Relaxed crystal structures

RbInMo6Se6 (P-6), relaxed in r2SCAN:
{"group": "P-6", "cell": {"a": 9.242, "c": 4.49}, "sites": [["Rb", "1a", 0, 0, 0], ["In", "1d", "1/3", "2/3", 0.5], ["Mo", "3j", 0.4896, 0.1852, 0], ["Mo", "3k", 0.5183, 0.362, 0.5], ["Se", "3j", 0.0227, 0.6267, 0], ["Se", "3k", 0.3136, 0.0359, 0.5]]}

In3Mo15S19 (P21/m), relaxed in r2SCAN:
{"group": "P2_1/m", "cell": {"a": 9.493, "b": 18.954, "c": 9.5, "beta": 119.52}, "sites": [["In", "2e", 0.2168, 0.25, 0.1639], ["In", "4f", 0.3028, 0.6151, 0.6596], ["Mo", "2e", 0.1704, 0.25, 0.658], ["Mo", "2e", 0.3497, 0.25, 0.5051], ["Mo", "2e", 0.4996, 0.25, 0.8377], ["Mo", "4f", 0.0168, 0.0588, 0.8426], ["Mo", "4f", 0.1571, 0.0568, 0.1696], ["Mo", "4f", 0.1605, 0.5576, 0.0073], ["Mo", "4f", 0.1868, 0.132, 0.5049], ["Mo", "4f", 0.3257, 0.1312, 0.8218], ["Mo", "4f", 0.5051, 0.1333, 0.6835], ["S", "2e", 0.0495, 0.25, 0.3617], ["S", "2e", 0.3187, 0.25, 0.9563], ["S", "2e", 0.6458, 0.25, 0.6853], ["S", "4f", -0.0046, 0.6569, 0.0032], ["S", "4f", 0.0238, 0.1417, 0.6384], ["S", "4f", 0.0234, 0.5506, 0.7091], ["S", "4f", 0.2777, 0.5528, 0.3106], ["S", "4f", 0.3118, 0.0518, 0.0292], ["S", "4f", 0.3403, 0.0337, 0.6698], ["S", "4f", 0.3727, 0.1353, 0.3885], ["S", "4f", 0.3779, 0.6403, 0.0168]]}
